Relaxed structures from a DFT study of these cases:
- (1,3-cyclohexadiene)(p-cymene)ruthenium adsorbed on a full inhibitor layer of bis(dimethylamino)dimethylsilane (bound by SiMe2(NMe2)2 + H* → SiC4H12N* + C2H7N; 0.7 per nm²) on methylated amorphous SiO2 (a model of SiOCH), with 2.8 Si-CH3 and 1.4 OH per nm²
- the reaction O-H* + Ru(cymene)(chd) → O-Ru(chd)(cymene·H)* (Ru(cymene)(chd) = (1,3-cyclohexadiene)(p-cymene)ruthenium) at a full inhibitor layer of bis(dimethylamino)dimethylsilane (bound by SiMe2(NMe2)2 + H* → SiC4H12N* + C2H7N; 0.7 per nm²) on methylated amorphous SiO2 (a model of SiOCH), with 2.8 Si-CH3 and 1.4 OH per nm²
- the reaction O-H* + Ru(cymene)(chd) → O-Ru(cymene)(chd·H)* (Ru(cymene)(chd) = (1,3-cyclohexadiene)(p-cymene)ruthenium) at a full inhibitor layer of bis(dimethylamino)dimethylsilane (bound by SiMe2(NMe2)2 + H* → SiC4H12N* + C2H7N; 0.7 per nm²) on methylated amorphous SiO2 (a model of SiOCH), with 2.8 Si-CH3 and 1.4 OH per nm²
- the reaction [C4H12NSi]* + Ru(cymene)(chd) → [C4H12NSi]Ru(cymene)* + chd (Ru(cymene)(chd) = (1,3-cyclohexadiene)(p-cymene)ruthenium) at a full inhibitor layer of bis(dimethylamino)dimethylsilane (bound by SiMe2(NMe2)2 + H* → SiC4H12N* + C2H7N; 0.7 per nm²) on methylated amorphous SiO2 (a model of SiOCH), with 2.8 Si-CH3 and 1.4 OH per nm²

They can include metastable forms and reference structures, such as a clean host or a free molecule. Learned potentials proposed many of the starting structures, and made any amorphous part.

A slab (C24H53NO56RuSi30), relaxed in r2SCAN+rVV10 with the first 34 atoms held:
165
Lattice="12.0481 0 0 -0.1842 12.0409 0 0 0 30" pbc="T T F"
H 6.495 8.504 6
H 1.397 2.37 6.221
H 5.891 4.253 6.189
H 11.44 11.547 6.235
O 0.269 11.591 6.618
O 0.771 2.226 6.933
O 8.161 3.645 7.092
H 10.633 4.226 7.212
Si 6.606 3.958 7.436
Si 6.571 8.685 7.449
Si 0.771 0.764 7.654
O 7.192 10.182 7.744
H 2.94 4.14 7.884
Si 9.444 3.98 8.027
O 5.941 2.668 8.148
O 7.549 7.546 8.092
O 5.076 8.57 8.086
O 2.237 0.405 8.21
O 6.488 5.182 8.481
O 9.145 0.083 8.704
O 11.695 0.874 8.784
O 9.067 5.368 8.81
O 3.884 10.753 8.875
O 9.703 2.679 8.951
Si 7.654 6.183 8.968
Si 7.948 10.878 9.001
Si 3.326 0.06 9.346
Si 10.2 1.178 9.301
Si 4.285 9.267 9.312
O 8.806 9.659 9.647
O 2.968 8.441 9.835
O 6.863 11.426 10.101
O 5.329 9.28 10.562
O 2.308 11.819 10.685
Si 3.025 4.285 9.32
O 3.047 5.882 9.444
O 4.473 1.161 9.664
Si 5.366 2.514 9.662
O 4.385 3.741 9.995
O 1.815 3.55 10.112
Si 2.858 7.013 10.547
O 7.329 6.373 10.553
O 6.546 2.653 10.77
O 10.359 1.098 10.902
O 1.393 6.753 11.2
Si 9.177 9.467 11.214
O 11.761 3.272 11.542
O 10.661 9.979 11.522
Si 1.328 3.281 11.635
O 4.118 7.043 11.579
O 9.071 3.203 11.724
O 8.998 7.94 11.651
Si 7.1 11.505 11.724
Si 10.468 2.377 11.898
Si 4.983 8.393 11.917
O 7.949 0.894 12.002
Si 7.632 2.474 11.956
Si 7.694 7.033 11.988
Si 1.964 0.258 12.123
O 8.156 10.355 12.1
O 1.952 1.891 12.219
O 0.278 11.787 12.316
O 6.414 7.934 12.5
O 1.789 4.546 12.573
Si 1.183 6.066 12.653
Si 11.399 10.58 12.822
O 5.896 11.356 12.809
O 4.039 9.258 12.909
O 8.073 6.065 13.22
O 2.655 11.542 13.248
O 11.735 5.976 13.26
O 10.711 1.863 13.404
O 7.153 2.871 13.45
O 0.192 9.332 13.417
H 4.012 5.533 13.59
O 1.921 7.145 13.632
O 10.378 11.257 13.896
H 5.716 5.472 13.982
H 10.014 8.327 14.017
Si 3.307 10.245 13.969
H 8.387 8.972 14.068
Si 10.244 0.722 14.448
C 4.718 5.494 14.422
Si 1.097 8.366 14.355
Si 5.852 11.461 14.47
C 9.085 8.329 14.588
O 8.663 0.937 14.685
Si 7.393 1.97 14.804
Si 8.523 6.576 14.752
H 4.77 7.682 14.761
O 6.091 0.988 14.904
Si 11.51 6.063 14.905
O 2.263 9.375 14.883
H 5.186 3.453 14.973
O 4.418 10.857 14.955
H 3.497 3.838 15.131
H 8.098 10.618 15.129
O 9.944 5.821 15.164
H 1.425 1.868 15.281
C 4.506 4.245 15.276
C 4.596 6.739 15.27
O 0.074 7.567 15.35
H 3.029 1.168 15.523
H 0.021 3.773 15.533
H 6.811 9.459 15.524
C 7.072 10.516 15.454
H 1.471 4.798 15.598
H 9.3 8.764 15.565
O 11.039 0.967 15.82
C 0.4 4.761 15.807
O 7.453 6.263 15.87
C 2.088 1.419 16.022
H 8.727 3.367 16.211
C 7.701 2.997 16.282
H 7.057 3.866 16.394
C 3.773 6.795 16.431
H 11.312 9.891 16.508
H 6.995 10.942 16.458
N 1.484 0.217 16.58
C 4.67 4.598 16.74
H 2.312 2.183 16.787
H 3.266 7.698 16.755
H 0.267 4.885 16.885
H 3.154 11.362 16.946
Si 11.872 0.252 17.041
Ru 5.762 6.401 17.024
H 7.638 2.37 17.176
C 3.827 5.634 17.258
C 11.057 10.566 17.327
H 4.91 3.778 17.417
H 9.512 5.013 17.396
H 4.624 9.704 17.442
H 9.965 10.595 17.401
C 2.217 11.56 17.468
H 8.833 7.209 17.64
H 1.8 10.598 17.776
H 7.901 9.512 18.12
H 3.339 5.597 18.226
H 11.434 10.131 18.255
H 5.796 10.692 18.314
H 2.643 0.099 18.376
H 11.933 2.329 18.37
C 7.409 8.585 18.395
C 5.205 9.778 18.365
C 11.575 1.312 18.547
C 9.662 4.841 18.46
H 10.125 3.862 18.591
C 8.277 7.391 18.573
C 6.068 8.568 18.553
H 10.513 1.369 18.796
H 10.37 5.59 18.828
C 7.534 6.141 18.934
C 5.403 7.312 18.872
H 7.742 4.037 18.963
C 8.35 4.905 19.236
C 6.197 6.174 19.243
H 4.382 7.378 19.236
H 4.495 9.876 19.189
H 9.058 7.594 19.325
H 0.055 0.919 19.419
H 5.716 5.303 19.679
C 8.627 4.832 20.745
H 9.223 3.946 20.978
H 9.189 5.709 21.075
H 7.702 4.788 21.321

A slab (C24H53NO56RuSi30), relaxed in r2SCAN+rVV10 with the first 34 atoms held:
165
Lattice="12.0481 0 0 -0.1842 12.0409 0 0 0 30" pbc="T T F"
H 6.495 8.504 6
H 1.397 2.37 6.221
H 5.891 4.253 6.189
H 11.44 11.547 6.235
O 0.269 11.591 6.618
O 0.771 2.226 6.933
O 8.161 3.645 7.092
H 10.633 4.226 7.212
Si 6.606 3.958 7.436
Si 6.571 8.685 7.449
Si 0.771 0.764 7.654
O 7.192 10.182 7.744
H 2.94 4.14 7.884
Si 9.444 3.98 8.027
O 5.941 2.668 8.148
O 7.549 7.546 8.092
O 5.076 8.57 8.086
O 2.237 0.405 8.21
O 6.488 5.182 8.481
O 9.145 0.083 8.704
O 11.695 0.874 8.784
O 9.067 5.368 8.81
O 3.884 10.753 8.875
O 9.703 2.679 8.951
Si 7.654 6.183 8.968
Si 7.948 10.878 9.001
Si 3.326 0.06 9.346
Si 10.2 1.178 9.301
Si 4.285 9.267 9.312
O 8.806 9.659 9.647
O 2.968 8.441 9.835
O 6.863 11.426 10.101
O 5.329 9.28 10.562
O 2.308 11.819 10.685
Si 3.029 4.286 9.32
O 3.052 5.883 9.445
O 4.473 1.162 9.664
Si 5.367 2.513 9.661
O 4.389 3.742 9.995
O 1.821 3.552 10.117
Si 2.861 7.013 10.549
O 7.344 6.371 10.557
O 6.552 2.654 10.763
O 10.367 1.101 10.901
O 1.395 6.752 11.2
Si 9.164 9.472 11.219
O 11.77 3.276 11.547
O 10.646 9.995 11.523
Si 1.337 3.284 11.641
O 4.12 7.045 11.583
O 9.081 3.211 11.707
O 9.009 7.945 11.664
Si 7.094 11.52 11.719
Si 10.475 2.383 11.894
Si 7.643 2.482 11.944
Si 4.994 8.39 11.921
O 7.963 0.902 11.992
Si 7.711 7.025 11.997
Si 1.961 0.257 12.121
O 8.132 10.354 12.105
O 1.957 1.89 12.223
O 0.274 11.793 12.32
O 6.432 7.937 12.49
O 1.797 4.551 12.579
Si 1.178 6.067 12.653
Si 11.39 10.587 12.822
O 5.862 11.413 12.777
O 4.069 9.247 12.94
O 8.081 6.053 13.228
O 2.65 11.527 13.237
O 11.732 5.969 13.265
O 10.708 1.869 13.402
O 7.169 2.891 13.436
O 0.176 9.338 13.423
O 1.904 7.157 13.63
O 10.365 11.26 13.894
Si 3.309 10.243 13.972
H 3.908 6.236 14.066
H 5.656 6.237 14.075
H 9.967 8.272 14.051
H 8.338 8.895 14.106
Si 10.231 0.727 14.44
Si 1.084 8.375 14.361
Si 5.823 11.525 14.435
C 9.046 8.272 14.636
O 8.649 0.937 14.661
C 4.781 6.107 14.705
Si 7.398 1.994 14.793
Si 8.512 6.504 14.793
O 6.07 1.044 14.892
H 5.668 4.167 14.936
Si 11.518 6.056 14.912
O 2.259 9.379 14.884
H 3.924 4.126 15.046
H 8.081 10.638 14.951
O 4.407 10.897 14.951
O 9.961 5.784 15.192
H 1.441 1.833 15.303
C 4.811 4.708 15.33
C 7.077 10.563 15.346
O 0.063 7.571 15.354
H 4.864 8.209 15.39
H 6.784 9.515 15.394
H 0.103 3.779 15.527
H 3.027 1.098 15.556
H 1.519 4.846 15.611
H 9.275 8.735 15.596
O 11.021 0.969 15.816
C 0.447 4.777 15.81
C 4.759 7.191 15.752
O 7.442 6.072 15.867
C 2.089 1.371 16.049
H 8.824 3.288 16.187
C 7.78 2.973 16.283
H 7.196 3.875 16.446
H 7.082 10.967 16.363
N 1.452 0.183 16.603
H 11.242 9.896 16.563
H 2.324 2.13 16.815
C 4.89 4.778 16.834
H 0.3 4.89 16.888
C 4.021 7.017 16.953
H 3.083 11.24 16.968
Si 11.836 0.26 17.05
H 7.715 2.312 17.151
H 7.725 9.066 17.156
H 5.114 3.847 17.35
Ru 6.066 6.609 17.369
H 5.253 9.925 17.402
H 9.899 10.634 17.44
C 10.991 10.59 17.368
C 4.111 5.72 17.539
H 9.256 7.183 17.549
H 3.525 7.834 17.465
C 2.16 11.494 17.492
H 1.695 10.561 17.817
H 9.064 4.717 17.861
C 7.473 8.3 17.874
H 11.826 2.393 18.284
H 11.359 10.167 18.306
H 2.619 0.034 18.39
C 8.589 7.433 18.379
C 5.38 9.639 18.446
C 11.539 1.365 18.522
H 3.709 5.532 18.53
C 6.275 8.444 18.589
H 10.483 1.371 18.802
C 8.87 4.941 18.919
C 7.991 6.159 18.918
H 4.393 9.455 18.873
H 5.814 10.494 18.973
H 7.271 3.479 19.142
H 10.751 6.057 19.056
H 9.215 7.936 19.136
H 0.067 1.048 19.395
C 5.89 7.329 19.391
H 8.891 2.857 19.459
H 10.859 4.365 19.549
C 6.758 6.198 19.53
C 8.24 3.723 19.579
C 10.225 5.253 19.572
H 4.943 7.346 19.918
H 6.37 5.323 20.038
H 10.093 5.547 20.617
H 8.103 3.888 20.652

A slab (C8H31NO56Si30), relaxed in r2SCAN+rVV10 with the first 34 atoms held:
126
Lattice="12.0481 0 0 -0.1842 12.0409 0 0 0 27.5" pbc="T T F"
H 6.495 8.504 6
H 1.397 2.37 6.221
H 5.891 4.253 6.189
H 11.44 11.547 6.235
O 0.269 11.591 6.618
O 0.771 2.226 6.933
O 8.161 3.645 7.092
H 10.633 4.226 7.212
Si 6.606 3.958 7.436
Si 6.571 8.685 7.449
Si 0.771 0.764 7.654
O 7.192 10.182 7.743
H 2.94 4.14 7.884
Si 9.444 3.98 8.027
O 5.941 2.668 8.148
O 7.549 7.546 8.092
O 5.076 8.57 8.086
O 2.237 0.405 8.21
O 6.488 5.182 8.481
O 9.145 0.083 8.704
O 11.695 0.874 8.784
O 9.067 5.368 8.81
O 3.884 10.753 8.875
O 9.703 2.679 8.951
Si 7.654 6.183 8.968
Si 7.948 10.878 9
Si 3.326 0.06 9.347
Si 10.2 1.178 9.301
Si 4.285 9.267 9.312
O 8.806 9.659 9.647
O 2.968 8.441 9.835
O 6.863 11.426 10.101
O 5.329 9.28 10.562
O 2.308 11.819 10.685
Si 3.018 4.299 9.33
O 3.016 5.894 9.467
O 4.472 1.164 9.661
Si 5.368 2.513 9.67
O 4.386 3.746 9.99
O 1.805 3.6 10.15
O 7.304 6.463 10.516
Si 2.849 7.023 10.579
O 6.532 2.622 10.816
O 10.323 1.087 10.902
Si 9.201 9.482 11.213
O 1.405 6.79 11.286
O 11.726 3.263 11.527
O 10.677 10.032 11.484
O 4.133 7.033 11.584
Si 1.296 3.316 11.663
O 9.02 7.967 11.718
Si 7.093 11.467 11.715
Si 10.464 2.339 11.917
O 9.036 3.16 11.857
Si 4.969 8.401 11.918
Si 7.581 2.411 12.039
Si 7.675 7.091 11.951
Si 2.003 0.296 12.131
O 7.936 0.845 12.067
O 8.171 10.347 12.097
O 1.966 1.93 12.213
O 0.313 11.836 12.332
O 6.409 7.963 12.517
O 1.681 4.574 12.643
Si 1.153 6.121 12.749
O 5.863 11.269 12.746
Si 11.429 10.613 12.789
O 3.979 9.249 12.87
O 8.004 5.961 13.032
O 0.271 9.362 13.291
O 2.735 11.616 13.259
O 10.753 1.832 13.406
O 11.693 6.128 13.354
O 7.088 2.754 13.547
O 1.928 7.172 13.735
H 9.223 3.884 13.76
O 10.4 11.251 13.885
Si 3.355 10.282 13.956
Si 1.132 8.478 14.342
Si 5.967 11.246 14.411
Si 10.346 0.717 14.505
O 9.171 4.284 14.638
Si 8.498 5.774 14.574
H 7.079 9.114 14.682
H 8.279 10.397 14.739
O 6.241 0.724 14.937
O 8.797 1.015 14.861
Si 7.395 1.861 14.918
Si 11.295 6.482 14.934
O 2.264 9.497 14.88
O 9.705 6.814 14.955
C 7.273 10.123 15.047
O 4.529 10.72 14.95
H 6.232 5.445 15.431
O 0.061 7.852 15.381
H 11.47 4.157 15.739
C 7.09 6.054 15.718
H 6.787 7.102 15.666
O 11.287 0.918 15.771
H 2.811 0.943 15.897
H 0.878 5.108 16.095
C 11.834 5.133 16.061
H 7.227 10.109 16.139
C 7.234 2.772 16.502
H 6.315 3.357 16.535
H 2.105 11.46 16.638
H 8.081 3.42 16.709
C 2.529 0.461 16.844
H 7.345 5.834 16.755
H 0.179 10.259 16.794
H 2.038 3.087 16.946
H 11.483 5.319 17.079
Si 11.854 0.588 17.293
H 7.169 2.017 17.29
H 10.565 10.43 17.321
H 3.414 0.475 17.491
N 1.414 1.134 17.49
C 11.583 10.786 17.5
C 1.741 2.504 17.831
H 10.632 2.55 18.192
H 0.892 3.007 18.294
H 9.727 1.06 18.413
C 10.728 1.496 18.462
H 2.578 2.532 18.539
H 11.877 10.48 18.505
H 11.069 1.438 19.497

A slab (C18H45NO56RuSi30), relaxed in r2SCAN+rVV10 with the first 34 atoms held:
151
Lattice="12.0481 0 0 -0.1842 12.0409 0 0 0 30" pbc="T T F"
H 6.495 8.504 6
H 1.397 2.37 6.221
H 5.891 4.253 6.189
H 11.44 11.547 6.235
O 0.269 11.591 6.618
O 0.771 2.226 6.933
O 8.161 3.645 7.092
H 10.633 4.226 7.212
Si 6.606 3.958 7.436
Si 6.571 8.685 7.449
Si 0.771 0.764 7.654
O 7.192 10.182 7.744
H 2.94 4.14 7.884
Si 9.444 3.98 8.027
O 5.941 2.668 8.148
O 7.549 7.546 8.092
O 5.076 8.57 8.086
O 2.237 0.405 8.21
O 6.488 5.182 8.481
O 9.145 0.083 8.704
O 11.695 0.874 8.784
O 9.067 5.368 8.81
O 3.884 10.753 8.875
O 9.703 2.679 8.951
Si 7.654 6.183 8.968
Si 7.948 10.878 9.001
Si 3.326 0.06 9.346
Si 10.2 1.178 9.301
Si 4.285 9.267 9.312
O 8.806 9.659 9.647
O 2.968 8.441 9.835
O 6.863 11.426 10.101
O 5.329 9.28 10.562
O 2.308 11.819 10.685
Si 3.009 4.296 9.33
O 3.004 5.892 9.46
O 4.472 1.165 9.662
Si 5.363 2.518 9.666
O 4.378 3.746 9.988
O 1.799 3.594 10.154
O 7.318 6.462 10.519
Si 2.85 7.02 10.574
O 6.538 2.641 10.794
O 10.326 1.092 10.907
Si 9.206 9.494 11.215
O 1.407 6.787 11.284
O 10.676 10.057 11.5
O 11.73 3.252 11.555
O 4.144 7.021 11.568
Si 1.301 3.309 11.671
O 9.032 7.978 11.719
Si 7.089 11.473 11.714
Si 10.462 2.332 11.942
O 9.036 3.16 11.878
Si 4.98 8.387 11.911
O 7.92 0.859 12.05
Si 7.569 2.424 12.028
Si 7.693 7.093 11.952
Si 2.02 0.288 12.137
O 8.171 10.357 12.097
O 1.977 1.924 12.219
O 0.336 11.824 12.377
O 6.42 7.958 12.514
O 1.692 4.572 12.645
Si 1.158 6.118 12.748
O 5.862 11.272 12.747
Si 11.411 10.628 12.822
O 3.993 9.223 12.871
O 8.03 5.971 13.039
O 2.784 11.6 13.23
O 10.745 1.837 13.439
O 11.701 6.115 13.36
O 0.205 9.357 13.359
O 7.024 2.778 13.515
O 1.925 7.18 13.727
H 9.211 3.876 13.766
Si 3.37 10.261 13.947
O 10.381 11.286 13.903
Si 1.123 8.471 14.361
Si 5.958 11.266 14.412
Si 10.27 0.742 14.54
O 9.142 4.266 14.648
Si 8.505 5.772 14.585
H 8.282 10.418 14.68
O 8.693 1.02 14.775
H 7.065 9.153 14.764
O 6.151 0.754 14.923
Si 7.316 1.886 14.887
Si 11.316 6.445 14.947
O 2.266 9.492 14.86
O 9.729 6.786 14.983
O 4.54 10.685 14.954
C 7.292 10.18 15.057
H 1.625 1.717 15.247
H 1.293 11.988 15.248
H 6.218 5.512 15.416
O 0.095 7.8 15.419
H 11.453 4.107 15.718
C 7.098 6.079 15.724
H 6.839 7.139 15.698
H 2.969 0.696 15.833
C 1.879 0.797 15.793
O 11.052 0.955 15.901
H 0.899 5.014 16.04
C 11.854 5.067 16.043
H 7.308 10.231 16.148
H 10.947 10.315 16.069
C 7.177 2.788 16.48
H 6.279 3.406 16.516
H 8.045 3.401 16.702
H 7.337 5.822 16.756
N 1.322 0.81 17.146
H 11.538 5.244 17.074
C 11.15 10.546 17.116
H 7.079 2.025 17.257
H 1.376 2.917 17.345
H 3.937 9.786 17.317
Si 11.666 0.344 17.365
H -0.116 9.784 17.381
H 4.445 0.445 17.732
H 2.132 8.108 17.661
H 10.278 10.28 17.718
C 1.756 2.018 17.848
H 2.847 2.072 17.855
H 5.824 10.588 17.982
C 3.239 9.897 18.136
Ru 1.21 10.96 18.22
H 10.744 2.405 18.347
C 2.23 8.949 18.34
H 9.596 1.08 18.445
H 6.748 0.031 18.592
C 10.651 1.339 18.575
H 11.919 7.686 18.576
C 4.581 0.025 18.738
C 5.756 11.354 18.753
H 1.399 2.001 18.877
C 3.281 11.056 18.972
C 1.274 9.093 19.394
H 5.392 1.885 19.47
C 0.185 8.073 19.549
H 10.923 1.171 19.616
H 5.921 10.872 19.721
C 4.619 1.166 19.751
H 3.675 1.704 19.822
H 11.36 8.499 20.044
H 0.53 7.223 20.146
C 2.361 11.185 20.061
C 1.357 10.205 20.273
H 4.866 0.788 20.746
H 2.425 12.035 20.726
H 0.662 10.294 21.1
